Relaxed structures: Fm-3m HfO2(110) on Cmcm Ca3VN3(100)

3 cells of HfO2(110) on 1 of Ca3VN3(100), with [001] along [001]; the film is strained by +0.2% and −3.5% in the plane and +2.4% along its normal. The learned potential PET-MAD placed the film on the substrate, for up to three pairs of terminations. DFT then relaxed up to 6 Å on each side of the interface, with the rest of the substrate held and the rest of the film rigid, and the same atoms of each slab alone.

The interface (36 Ca, 33 Hf, 36 N, 66 O and 12 V atoms), relaxed in r2SCAN+rVV10:
183
Lattice="5.0464 0 0 0 10.3174 0 0 0 60.48" pbc="T T F"
Ca 3.779 1.052 7.629
Ca 1.253 9.262 7.632
N 1.248 1.168 7.914
N 3.774 9.152 7.921
V 1.262 2.07 9.447
V 3.784 8.243 9.448
N 1.251 3.869 9.537
Ca 3.778 4.103 9.545
Ca 1.256 6.209 9.535
N 3.774 6.444 9.531
N 1.257 1.303 11.09
N 3.781 9.006 11.094
Ca 3.783 1.162 11.252
Ca 1.259 9.144 11.254
Ca 1.256 3.953 11.899
Ca 3.779 6.368 11.899
N 3.777 3.891 12.046
N 1.251 6.432 12.043
Ca 1.262 1.119 13.67
N 3.785 1.311 13.67
V 3.785 3.124 13.67
V 1.262 7.194 13.67
N 1.262 9.007 13.67
Ca 3.785 9.199 13.67
N 3.785 3.875 15.313
N 1.262 6.442 15.313
Ca 1.262 3.966 15.486
Ca 3.785 6.351 15.486
Ca 3.785 1.192 16.102
Ca 1.262 9.125 16.102
N 1.262 1.284 16.275
N 3.785 9.034 16.275
V 1.262 2.035 17.918
N 1.262 3.848 17.918
Ca 3.785 4.04 17.918
Ca 1.262 6.277 17.918
N 3.785 6.47 17.918
V 3.785 8.282 17.918
N 1.262 1.284 19.561
N 3.785 9.034 19.561
Ca 3.785 1.192 19.733
Ca 1.262 9.125 19.733
Ca 1.262 3.966 20.35
Ca 3.785 6.351 20.35
N 3.785 3.875 20.522
N 1.262 6.442 20.522
Ca 1.262 1.119 22.166
N 3.785 1.311 22.166
V 3.785 3.124 22.166
V 1.262 7.194 22.166
N 1.262 9.007 22.166
Ca 3.785 9.199 22.166
N 3.785 3.875 23.809
N 1.262 6.442 23.809
Ca 1.262 3.966 23.981
Ca 3.785 6.351 23.981
Ca 3.785 1.192 24.598
Ca 1.262 9.125 24.598
N 1.262 1.284 24.77
N 3.785 9.034 24.77
V 1.262 2.035 26.413
N 1.262 3.848 26.413
Ca 3.785 4.04 26.413
Ca 1.262 6.277 26.413
N 3.785 6.47 26.413
V 3.785 8.282 26.413
N 3.793 9.022 28.04
N 1.258 1.339 28.053
Ca 1.27 9.26 28.24
Ca 3.783 1.134 28.308
Ca 1.252 3.833 28.793
Ca 3.765 6.411 28.864
N 3.79 3.826 29.131
N 1.23 6.407 29.135
V 1.18 7.39 30.64
N 1.333 9.145 30.6
N 3.787 1.265 30.697
V 3.779 3.02 30.728
Ca 3.809 9.243 31.046
Ca 1.265 1.106 31.131
Ca 1.233 4.58 31.966
N 0.532 6.738 32.169
N 4.143 3.851 32.327
Ca 3.406 6.228 32.488
O 0.802 1.51 33.485
O 4.158 8.713 33.514
O 1.889 5.665 34.031
Hf 4.731 3.141 34.203
Hf 0.405 7.077 34.312
O 3.497 1.596 34.445
Hf 4.979 10.276 34.439
O 1.481 8.79 34.523
O 4.349 5.268 34.579
O 1.44 3.456 35.514
Hf 2.72 5.229 35.818
O 3.923 7.274 36.014
O 1.153 0.25 36.19
Hf 2.467 1.822 36.198
O 3.901 3.432 36.216
O 3.771 10.217 36.177
O 1.367 6.819 36.282
Hf 2.393 8.666 36.335
O 3.5 5.335 37.905
Hf 4.918 6.917 37.938
Hf 4.876 0.107 38.017
O 3.487 1.737 38.02
O 1.015 1.934 37.977
O 1.083 8.716 37.963
Hf 4.812 3.579 38.112
O 0.997 5.151 38.054
O 3.59 8.675 38.127
O 1.065 0.095 39.847
O 3.633 0.094 39.847
Hf 2.349 1.814 39.847
O 1.065 3.534 39.847
O 3.633 3.533 39.847
Hf 2.349 5.253 39.847
O 1.065 6.973 39.847
O 3.633 6.973 39.847
Hf 2.349 8.692 39.847
Hf 4.872 0.095 41.671
O 1.11 1.814 41.671
O 3.588 1.814 41.671
Hf 4.872 3.534 41.671
O 1.11 5.253 41.671
O 3.588 5.253 41.671
Hf 4.872 6.973 41.671
O 1.11 8.692 41.671
O 3.588 8.693 41.671
O 1.065 0.095 43.494
O 3.633 0.094 43.494
Hf 2.349 1.814 43.494
O 1.065 3.534 43.494
O 3.633 3.533 43.494
Hf 2.349 5.253 43.494
O 1.065 6.973 43.494
O 3.633 6.973 43.494
Hf 2.349 8.692 43.494
Hf 4.872 0.095 45.318
O 1.11 1.814 45.318
O 3.588 1.814 45.318
Hf 4.872 3.534 45.318
O 1.11 5.253 45.318
O 3.588 5.253 45.318
Hf 4.872 6.973 45.318
O 1.11 8.692 45.318
O 3.588 8.693 45.318
O 1.065 0.095 47.141
O 3.633 0.094 47.141
Hf 2.349 1.814 47.141
O 1.065 3.534 47.141
O 3.633 3.533 47.141
Hf 2.349 5.253 47.141
O 1.065 6.973 47.141
O 3.633 6.973 47.141
Hf 2.349 8.692 47.141
Hf 4.886 0.097 48.833
Hf 4.886 3.537 48.833
Hf 4.886 6.976 48.833
O 3.794 1.816 48.901
O 3.794 5.255 48.901
O 3.794 8.694 48.901
O 1.286 1.816 49.063
O 1.286 5.255 49.063
O 1.286 8.694 49.063
O 0.374 0.095 50.867
O 0.374 3.534 50.867
O 0.374 6.973 50.867
O 2.884 0.095 50.975
O 2.884 3.534 50.975
O 2.884 6.973 50.975
Hf 1.74 1.814 51.202
Hf 1.74 5.253 51.202
Hf 1.74 8.692 51.202
Hf 4.215 0.096 52.498
Hf 4.215 3.535 52.498
Hf 4.215 6.974 52.498
O 0.448 1.815 52.782
O 0.448 5.254 52.782
O 0.448 8.693 52.782
O 3.058 1.815 52.879
O 3.058 5.254 52.879
O 3.058 8.693 52.879

The strained slab of Fm-3m HfO2(110) alone (33 Hf and 66 O atoms), relaxed in r2SCAN+rVV10:
99
Lattice="5.0464 0 0 0 10.3174 0 0 0 32" pbc="T T F"
O 3.066 1.817 6.637
O 3.066 5.257 6.637
O 3.066 8.696 6.637
O 0.46 1.817 6.724
O 0.46 5.256 6.723
O 0.46 8.696 6.724
Hf 4.227 0.098 7.006
Hf 4.227 3.537 7.005
Hf 4.227 6.976 7.005
Hf 1.76 1.817 8.303
Hf 1.76 5.256 8.303
Hf 1.76 8.696 8.303
O 2.91 0.098 8.541
O 2.91 3.537 8.54
O 2.911 6.976 8.541
O 0.4 0.098 8.626
O 0.4 3.537 8.626
O 0.4 6.976 8.626
O 1.286 1.817 10.441
O 1.286 5.257 10.441
O 1.287 8.696 10.441
Hf 4.878 0.098 10.647
O 3.79 1.817 10.588
Hf 4.878 3.537 10.647
O 3.79 5.256 10.588
Hf 4.878 6.976 10.647
O 3.79 8.696 10.588
O 1.053 0.098 12.352
O 3.622 0.098 12.352
Hf 2.337 1.817 12.352
O 1.053 3.537 12.352
O 3.622 3.537 12.352
Hf 2.337 5.257 12.352
O 1.053 6.976 12.352
O 3.622 6.976 12.352
Hf 2.337 8.696 12.352
Hf 4.86 0.098 14.176
O 1.098 1.817 14.176
O 3.576 1.818 14.176
Hf 4.86 3.537 14.176
O 1.098 5.256 14.176
O 3.576 5.257 14.176
Hf 4.86 6.976 14.176
O 1.098 8.695 14.176
O 3.576 8.696 14.176
O 1.053 0.098 15.999
O 3.622 0.098 15.999
Hf 2.337 1.817 15.999
O 1.053 3.537 15.999
O 3.622 3.537 15.999
Hf 2.337 5.257 15.999
O 1.053 6.976 15.999
O 3.622 6.976 15.999
Hf 2.337 8.696 15.999
Hf 4.86 0.098 17.823
O 1.098 1.817 17.823
O 3.576 1.818 17.823
Hf 4.86 3.537 17.823
O 1.098 5.256 17.823
O 3.576 5.257 17.823
Hf 4.86 6.976 17.823
O 1.098 8.695 17.823
O 3.576 8.696 17.823
O 1.053 0.098 19.646
O 3.622 0.098 19.647
Hf 2.337 1.817 19.646
O 1.053 3.537 19.646
O 3.622 3.537 19.647
Hf 2.337 5.257 19.646
O 1.053 6.976 19.646
O 3.622 6.976 19.647
Hf 2.337 8.696 19.646
Hf 4.874 0.101 21.338
Hf 4.874 3.54 21.338
Hf 4.874 6.979 21.338
O 3.782 1.82 21.406
O 3.782 5.259 21.406
O 3.782 8.698 21.406
O 1.274 1.819 21.568
O 1.274 5.258 21.568
O 1.274 8.697 21.568
O 0.362 0.099 23.372
O 0.362 3.538 23.372
O 0.362 6.977 23.372
O 2.872 0.098 23.48
O 2.872 3.537 23.48
O 2.872 6.977 23.48
Hf 1.728 1.817 23.707
Hf 1.728 5.256 23.707
Hf 1.728 8.696 23.707
Hf 4.203 0.099 25.003
Hf 4.203 3.538 25.003
Hf 4.203 6.977 25.003
O 0.436 1.818 25.287
O 0.436 5.258 25.287
O 0.436 8.697 25.287
O 3.047 1.818 25.384
O 3.047 5.257 25.384
O 3.047 8.696 25.384
